Relaxed point defects in Zr3Cu3O (Fd-3m)

Each is one defect in a periodic cell, named by the atoms that it adds and removes. Nearby atoms may have rearranged, and its site needn't be the most stable one. Unless it was free, the lattice is the bulk crystal's, which may come from another functional.

One interstitial He atom (Cu12HeO4Zr12), relaxed in r2SCAN with the lattice free:
29
Lattice="-5.9258 -0.0001 5.9258 0.0002 5.9258 5.9258 0.0002 5.9258 -5.9258" pbc="T T T"
Cu -0.03 8.864 -2.893
Zr -1.486 6.699 -1.438
Cu -0.517 9.35 -0.468
Cu -2.941 8.864 0.018
Cu -0.03 11.775 0.018
Cu -3.533 6.441 0.61
Zr -1.486 4.394 0.869
Zr -1.888 1.431 1.525
Zr -4.448 3.992 1.525
Zr -1.084 7.356 1.525
Zr -1.486 10.319 2.182
Cu -5.364 6.441 2.441
Cu -3.533 8.272 2.441
Cu -2.942 5.849 3.033
Cu -2.455 3.425 3.52
Cu -0.517 5.363 3.52
Zr -4.449 1.431 4.087
Zr -5.106 4.393 4.488
Zr -1.486 8.014 4.488
Zr -3.791 10.319 4.488
Zr -4.449 7.356 4.89
Cu -2.455 5.363 5.457
O -5.849 5.956 6.051
O -3.048 8.757 6.051
Cu -5.364 2.346 6.536
Zr -4.449 4.795 7.451
He -4.449 7.356 7.453
O -3.048 5.956 8.852
O -5.849 8.757 8.852

One interstitial C atom (CCu48O16Zr48), relaxed in r2SCAN with the lattice free:
113
Lattice="0 0 -11.8447 11.8447 0 0 0 -11.8447 0" pbc="T T T"
Cu 2.969 -8.879 -11.843
Cu 11.836 -0.012 -11.843
Cu 2.429 -11.316 -11.325
Cu 0.531 -9.419 -11.325
Cu 8.352 -5.395 -11.318
Cu 6.453 -3.496 -11.318
Zr 10.36 -7.403 -11.024
Zr 4.445 -1.488 -11.024
Zr 5.093 -10.367 -10.369
Zr 9.712 -10.367 -10.369
Zr 7.403 -8.055 -10.369
Zr 1.48 -6.755 -10.369
Zr 3.793 -4.445 -10.369
Zr 11.012 -4.445 -10.369
Zr 1.48 -2.136 -10.369
Zr 7.403 -0.836 -10.369
Zr 4.445 -7.403 -9.714
Zr 10.36 -1.488 -9.714
Cu 0.531 -11.316 -9.413
Cu 2.429 -9.419 -9.413
Cu 6.453 -5.395 -9.419
Cu 8.352 -3.496 -9.419
O 5.924 -8.889 -8.89
Cu 11.836 -8.879 -8.895
O 2.958 -5.924 -8.89
Cu 8.88 -5.923 -8.892
O 0.002 -2.966 -8.89
Cu 5.925 -2.968 -8.892
Cu 2.969 -0.012 -8.895
O 8.882 -0.001 -8.89
Cu 9.403 -8.354 -8.369
Cu 11.312 -6.445 -8.369
Cu 3.494 -2.445 -8.369
Cu 5.402 -0.536 -8.369
Zr 7.403 -10.367 -8.06
Zr 1.48 -4.445 -8.06
Zr 10.363 -11.015 -7.408
Zr 4.442 -9.72 -7.408
Zr 2.128 -7.406 -7.408
Zr 6.748 -7.403 -7.411
Zr 4.445 -5.1 -7.411
Zr 10.36 -3.79 -7.411
Zr 0.833 -1.484 -7.408
Zr 8.058 -1.488 -7.411
Zr 7.403 -4.445 -6.76
Zr 1.48 -10.367 -6.725
Cu 11.302 -8.344 -6.47
Cu 9.403 -6.445 -6.46
Cu 5.402 -2.445 -6.46
Cu 3.504 -0.546 -6.47
O 3.011 -8.837 -5.977
O 11.795 -0.053 -5.977
Cu 8.877 -8.879 -5.935
O 5.924 -5.924 -5.925
Cu 11.836 -5.919 -5.935
Cu 2.969 -2.971 -5.935
O 8.882 -2.966 -5.925
Cu 5.929 -0.012 -5.935
Cu 8.358 -11.316 -5.396
Cu 6.447 -9.419 -5.396
Cu 2.429 -5.401 -5.396
Cu 0.531 -3.489 -5.396
Zr 4.442 -7.406 -5.094
Zr 10.363 -1.484 -5.094
C 1.48 -10.367 -4.447
Zr 3.758 -10.367 -4.447
Zr 11.047 -10.367 -4.447
Zr 1.48 -8.089 -4.447
Zr 7.403 -6.755 -4.447
Zr 5.093 -4.445 -4.447
Zr 9.712 -4.445 -4.447
Zr 7.403 -2.136 -4.447
Zr 1.48 -0.801 -4.447
Zr 10.363 -7.406 -3.799
Zr 4.442 -1.484 -3.799
Cu 6.447 -11.316 -3.498
Cu 8.358 -9.419 -3.498
Cu 0.531 -5.401 -3.498
Cu 2.429 -3.489 -3.498
Cu 5.929 -8.879 -2.958
Cu 2.969 -5.919 -2.958
O 8.882 -5.924 -2.968
O 5.924 -2.966 -2.968
Cu 11.836 -2.971 -2.958
Cu 8.877 -0.012 -2.958
O 11.795 -8.837 -2.916
O 3.011 -0.053 -2.916
Cu 3.504 -8.344 -2.423
Cu 5.402 -6.445 -2.433
Cu 9.403 -2.445 -2.433
Cu 11.302 -0.546 -2.423
Zr 1.48 -10.367 -2.169
Zr 7.403 -4.445 -2.134
Zr 4.442 -11.015 -1.485
Zr 10.363 -9.72 -1.485
Zr 0.833 -7.406 -1.485
Zr 8.058 -7.403 -1.482
Zr 10.36 -5.1 -1.482
Zr 4.445 -3.79 -1.482
Zr 2.128 -1.484 -1.485
Zr 6.748 -1.488 -1.482
Zr 7.403 -10.367 -0.834
Zr 1.48 -4.445 -0.834
Cu 5.402 -8.354 -0.524
Cu 3.494 -6.445 -0.524
Cu 11.312 -2.445 -0.524
Cu 9.403 -0.536 -0.524
O 8.882 -8.889 -0.003
O 0.002 -5.924 -0.003
Cu 5.925 -5.923 -0.002
O 2.958 -2.966 -0.003
Cu 8.88 -2.968 -0.002
O 5.924 -0.001 -0.003

One interstitial F atom (Cu48FO16Zr48), relaxed in r2SCAN with the lattice free:
113
Lattice="0 0 -11.8347 11.8347 0 0 0 -11.8347 0" pbc="T T T"
Cu 2.963 -8.875 -11.826
Cu 5.92 -5.918 -11.829
Cu 8.865 -2.972 -11.829
Cu 11.822 -0.015 -11.826
Cu 2.425 -11.312 -11.298
Cu 0.526 -9.413 -11.298
Cu 8.348 -5.4 -11.311
Cu 6.438 -3.49 -11.311
Zr 10.354 -7.406 -11.017
Zr 4.432 -1.484 -11.017
Zr 5.075 -10.362 -10.356
Zr 9.71 -10.362 -10.356
Zr 7.393 -8.062 -10.356
Zr 1.475 -6.763 -10.356
Zr 3.776 -4.445 -10.356
Zr 11.009 -4.445 -10.356
Zr 1.475 -2.128 -10.356
Zr 7.393 -0.829 -10.356
Zr 4.432 -7.406 -9.696
Zr 10.354 -1.484 -9.696
Cu 0.526 -11.312 -9.415
Cu 2.425 -9.413 -9.415
Cu 6.438 -5.4 -9.401
Cu 8.348 -3.49 -9.401
O 5.91 -8.887 -8.874
Cu 11.822 -8.875 -8.887
O 2.951 -5.927 -8.874
Cu 8.865 -5.918 -8.884
O 0 -2.963 -8.874
Cu 5.92 -2.972 -8.884
Cu 2.963 -0.015 -8.887
O 8.875 -0.003 -8.874
Cu 9.394 -8.347 -8.355
Cu 11.295 -6.446 -8.355
Cu 3.49 -2.444 -8.355
Cu 5.392 -0.543 -8.355
Zr 7.393 -10.362 -8.039
Zr 1.475 -4.445 -8.039
Zr 10.359 -10.986 -7.39
Zr 4.426 -9.739 -7.39
Zr 2.099 -7.412 -7.39
Zr 6.732 -7.406 -7.395
Zr 4.432 -5.105 -7.395
Zr 10.354 -3.785 -7.395
Zr 0.852 -1.478 -7.39
Zr 8.053 -1.484 -7.395
Zr 1.475 -10.362 -6.88
Zr 7.393 -4.445 -6.74
Cu 11.293 -8.346 -6.456
Cu 9.394 -6.446 -6.454
Cu 5.392 -2.444 -6.454
Cu 3.492 -0.544 -6.456
O 2.948 -8.89 -5.911
Cu 8.862 -8.875 -5.927
O 5.91 -5.927 -5.915
Cu 11.822 -5.914 -5.927
Cu 2.963 -2.976 -5.927
O 8.875 -2.963 -5.915
O 0.003 0 -5.911
Cu 5.923 -0.015 -5.927
Cu 8.334 -11.312 -5.389
Cu 6.451 -9.413 -5.389
Cu 2.425 -5.386 -5.389
Cu 0.526 -3.504 -5.389
Zr 4.426 -7.412 -5.063
Zr 10.359 -1.478 -5.063
F 1.475 -10.362 -4.439
Zr 3.917 -10.362 -4.439
Zr 10.869 -10.362 -4.439
Zr 1.475 -7.921 -4.439
Zr 7.393 -6.763 -4.439
Zr 5.075 -4.445 -4.439
Zr 9.71 -4.445 -4.439
Zr 7.393 -2.128 -4.439
Zr 1.475 -0.969 -4.439
Zr 10.359 -7.412 -3.815
Zr 4.426 -1.478 -3.815
Cu 6.451 -11.312 -3.489
Cu 8.334 -9.413 -3.489
Cu 0.526 -5.386 -3.489
Cu 2.425 -3.504 -3.489
O 0.003 -8.89 -2.967
Cu 5.923 -8.875 -2.952
Cu 2.963 -5.914 -2.952
O 8.875 -5.927 -2.963
O 5.91 -2.963 -2.963
Cu 11.822 -2.976 -2.952
O 2.948 0 -2.967
Cu 8.862 -0.015 -2.952
Cu 3.492 -8.346 -2.422
Cu 5.392 -6.446 -2.424
Cu 9.394 -2.444 -2.424
Cu 11.293 -0.544 -2.422
Zr 7.393 -4.445 -2.138
Zr 1.475 -10.362 -1.998
Zr 4.426 -10.986 -1.489
Zr 10.359 -9.739 -1.489
Zr 0.852 -7.412 -1.489
Zr 8.053 -7.406 -1.483
Zr 10.354 -5.105 -1.483
Zr 4.432 -3.785 -1.483
Zr 2.099 -1.478 -1.489
Zr 6.732 -1.484 -1.483
Zr 7.393 -10.362 -0.839
Zr 1.475 -4.445 -0.839
Cu 5.392 -8.347 -0.523
Cu 3.49 -6.446 -0.523
Cu 11.295 -2.444 -0.523
Cu 9.394 -0.543 -0.523
O 8.875 -8.887 -0.004
O 0 -5.927 -0.004
O 2.951 -2.963 -0.004
O 5.91 -0.003 -0.004

One interstitial B atom (BCu48O16Zr48), relaxed in r2SCAN with the lattice free:
113
Lattice="0 0 -11.8509 11.8509 0 0 0 -11.8509 0" pbc="T T T"
O 5.966 -11.798 -11.822
O 2.914 -3 -11.822
Cu 2.417 -11.301 -11.325
Cu 0.514 -9.399 -11.335
Cu 8.366 -5.399 -11.335
Cu 6.463 -3.497 -11.325
Zr 10.366 -7.399 -11.046
Zr 4.44 -1.473 -11.028
Zr 5.105 -10.358 -10.382
Zr 9.711 -10.352 -10.376
Zr 7.412 -8.054 -10.376
Zr 1.468 -6.744 -10.376
Zr 3.776 -4.44 -10.382
Zr 11.02 -4.446 -10.376
Zr 1.474 -2.138 -10.382
Zr 7.406 -0.809 -10.382
Zr 4.44 -7.399 -9.74
Zr 10.366 -1.473 -9.74
Cu 0.514 -11.311 -9.423
Cu 2.427 -9.399 -9.423
Cu 6.453 -5.399 -9.423
Cu 8.366 -3.486 -9.423
Cu 2.946 -11.831 -8.9
O 8.888 -11.846 -8.9
O 5.918 -8.876 -8.9
Cu 11.845 -8.878 -8.902
O 2.962 -5.922 -8.9
Cu 8.886 -5.92 -8.902
Cu 5.934 -2.967 -8.9
O 11.843 -2.952 -8.9
Cu 9.418 -8.346 -8.37
Cu 11.313 -6.451 -8.37
Cu 3.49 -2.424 -8.372
Cu 5.39 -0.523 -8.372
Zr 7.412 -10.352 -8.078
Zr 1.468 -4.446 -8.078
Zr 10.366 -11.022 -7.423
Zr 4.44 -9.716 -7.423
Zr 2.138 -7.399 -7.423
Zr 6.742 -7.399 -7.423
Zr 4.44 -5.082 -7.423
Zr 10.366 -3.776 -7.423
Zr 0.831 -1.473 -7.423
Zr 8.049 -1.473 -7.423
Zr 1.468 -10.352 -6.768
Zr 7.412 -4.446 -6.768
Cu 11.313 -8.346 -6.475
Cu 9.418 -6.451 -6.475
Cu 5.39 -2.424 -6.474
Cu 3.49 -0.523 -6.474
Cu 5.934 -11.831 -5.946
O 11.843 -11.846 -5.946
O 2.962 -8.876 -5.946
Cu 8.886 -8.878 -5.944
O 5.918 -5.922 -5.946
Cu 11.845 -5.92 -5.944
Cu 2.946 -2.967 -5.946
O 8.888 -2.952 -5.946
Cu 8.366 -11.311 -5.423
Cu 6.453 -9.399 -5.423
Cu 2.427 -5.399 -5.423
Cu 0.514 -3.486 -5.423
Zr 4.44 -7.399 -5.106
Zr 10.366 -1.473 -5.106
Zr 3.776 -10.358 -4.464
Zr 11.02 -10.352 -4.47
Zr 1.468 -8.054 -4.47
Zr 7.412 -6.744 -4.47
Zr 5.105 -4.44 -4.464
Zr 9.711 -4.446 -4.47
Zr 7.406 -2.138 -4.464
Zr 1.474 -0.809 -4.464
Zr 10.366 -7.399 -3.799
Zr 4.44 -1.473 -3.817
Cu 6.463 -11.301 -3.521
Cu 8.366 -9.399 -3.51
Cu 0.514 -5.399 -3.51
Cu 2.417 -3.497 -3.521
O 2.914 -11.798 -3.024
Cu 8.889 -11.831 -2.991
Cu 5.934 -8.876 -2.991
O 11.843 -8.876 -2.976
Cu 2.946 -5.922 -2.991
O 8.888 -5.922 -2.976
O 5.966 -3 -3.024
Cu 11.842 -2.967 -2.991
Cu 3.49 -8.348 -2.447
Cu 5.39 -6.45 -2.447
Cu 9.417 -2.424 -2.447
Cu 11.314 -0.523 -2.447
Zr 1.474 -10.358 -2.162
Zr 7.406 -4.44 -2.162
Zr 4.44 -11.004 -1.497
Zr 10.366 -9.716 -1.497
Zr 0.831 -7.399 -1.497
Zr 8.049 -7.399 -1.497
Zr 10.366 -5.082 -1.497
Zr 4.44 -3.793 -1.497
Zr 2.12 -1.473 -1.497
B 4.44 -1.473 -1.497
Zr 6.76 -1.473 -1.497
Zr 7.406 -10.358 -0.833
Zr 1.474 -4.44 -0.833
Cu 5.39 -8.348 -0.547
Cu 3.49 -6.45 -0.547
Cu 11.314 -2.424 -0.547
Cu 9.417 -0.523 -0.547
Cu 11.842 -11.831 -0.004
Cu 2.946 -8.876 -0.004
O 8.888 -8.876 -0.019
Cu 5.934 -5.922 -0.004
O 11.843 -5.922 -0.019
Cu 8.889 -2.967 -0.004

One interstitial S atom (Cu48O16SZr48), relaxed in r2SCAN with the lattice free:
113
Lattice="0 0 -11.8628 11.8628 0 0 0 -11.8628 0" pbc="T T T"
O 8.89 -8.906 -11.861
Cu 5.935 -5.93 -11.856
O 11.861 -5.936 -11.861
O 2.96 -2.975 -11.861
Cu 8.885 -2.981 -11.856
O 5.93 -0.005 -11.861
Cu 2.979 -8.887 -11.845
Cu 11.842 -0.024 -11.845
Cu 2.437 -11.345 -11.31
Cu 0.521 -9.429 -11.31
Cu 8.365 -5.41 -11.336
Cu 6.456 -3.501 -11.336
Zr 10.37 -7.415 -11.041
Zr 4.45 -1.496 -11.041
Zr 5.089 -10.387 -10.381
Zr 9.732 -10.387 -10.381
Zr 7.41 -8.094 -10.381
Zr 1.479 -6.777 -10.381
Zr 3.771 -4.456 -10.381
Zr 11.049 -4.456 -10.381
Zr 1.479 -2.134 -10.381
Zr 7.41 -0.817 -10.381
Zr 4.45 -7.415 -9.721
Zr 10.37 -1.496 -9.721
Cu 0.521 -11.345 -9.452
Cu 2.437 -9.429 -9.452
Cu 6.456 -5.41 -9.426
Cu 8.365 -3.501 -9.426
O 5.93 -8.906 -8.901
Cu 11.842 -8.887 -8.917
O 2.96 -5.936 -8.901
Cu 8.885 -5.93 -8.906
Cu 5.935 -2.981 -8.906
O 11.861 -2.975 -8.901
Cu 2.979 -0.024 -8.917
O 8.89 -0.005 -8.901
Cu 9.409 -8.366 -8.383
Cu 11.321 -6.454 -8.383
Cu 3.5 -2.457 -8.383
Cu 5.412 -0.545 -8.383
Zr 7.41 -10.387 -8.059
Zr 1.479 -4.456 -8.059
Zr 10.377 -11.025 -7.415
Zr 4.444 -9.749 -7.415
Zr 2.117 -7.422 -7.415
Zr 6.75 -7.415 -7.421
Zr 4.45 -5.116 -7.421
Zr 10.37 -3.795 -7.421
Zr 0.841 -1.489 -7.415
Zr 8.07 -1.496 -7.421
Zr 1.479 -10.387 -6.959
Zr 7.41 -4.456 -6.742
Cu 11.298 -8.343 -6.493
Cu 9.409 -6.454 -6.471
Cu 5.412 -2.457 -6.471
Cu 3.522 -0.568 -6.493
O 3.026 -8.84 -5.997
O 11.794 -0.071 -5.997
Cu 8.874 -8.887 -5.95
O 5.93 -5.936 -5.931
Cu 11.842 -5.92 -5.95
Cu 2.979 -2.992 -5.95
O 8.89 -2.975 -5.931
Cu 5.946 -0.024 -5.95
Cu 8.339 -11.345 -5.408
Cu 6.481 -9.429 -5.408
Cu 2.437 -5.385 -5.408
Cu 0.521 -3.527 -5.408
Zr 4.444 -7.422 -5.087
Zr 10.377 -1.489 -5.087
S 1.479 -10.387 -4.45
Zr 3.988 -10.387 -4.45
Zr 10.832 -10.387 -4.45
Zr 1.479 -7.878 -4.45
Zr 7.41 -6.777 -4.45
Zr 5.089 -4.456 -4.45
Zr 9.732 -4.456 -4.45
Zr 7.41 -2.134 -4.45
Zr 1.479 -1.034 -4.45
Zr 10.377 -7.422 -3.812
Zr 4.444 -1.489 -3.812
Cu 6.481 -11.345 -3.492
Cu 8.339 -9.429 -3.492
Cu 0.521 -5.385 -3.492
Cu 2.437 -3.527 -3.492
O 8.89 -5.936 -2.969
O 5.93 -2.975 -2.969
Cu 5.946 -8.887 -2.95
O 11.794 -8.84 -2.902
Cu 2.979 -5.92 -2.95
Cu 11.842 -2.992 -2.95
O 3.026 -0.071 -2.902
Cu 8.874 -0.024 -2.95
Cu 3.522 -8.343 -2.406
Cu 5.412 -6.454 -2.429
Cu 9.409 -2.457 -2.429
Cu 11.298 -0.568 -2.406
Zr 7.41 -4.456 -2.157
Zr 1.479 -10.387 -1.94
Zr 4.444 -11.025 -1.485
Zr 10.377 -9.749 -1.485
Zr 0.841 -7.422 -1.485
Zr 8.07 -7.415 -1.478
Zr 10.37 -5.116 -1.478
Zr 4.45 -3.795 -1.478
Zr 2.117 -1.489 -1.485
Zr 6.75 -1.496 -1.478
Zr 7.41 -10.387 -0.84
Zr 1.479 -4.456 -0.84
Cu 5.412 -8.366 -0.517
Cu 3.5 -6.454 -0.517
Cu 11.321 -2.457 -0.517
Cu 9.409 -0.545 -0.517
